Relaxed structures from a DFT study of the gas-phase insertion TaCl5 + SiCl2 → Ta(SiCl3)Cl4

They can include metastable forms and fragments. Learned potentials proposed many of the starting structures.

The reactants' complex (7 Cl, 1 Si and 1 Ta atoms, singlet), relaxed in ωB97X-D3(BJ):
9
pbc="F F F"
Ta 0.992 0.131 -0.399
Cl 0.112 -0.757 -2.327
Cl 2.77 -1.264 -0.343
Cl 1.919 1.92 -1.425
Cl -1.213 1.349 -0.215
Cl 1.347 0.949 1.737
Cl -0.425 -1.596 0.779
Si -1.918 0.02 1.582
Cl -3.584 -0.753 0.611
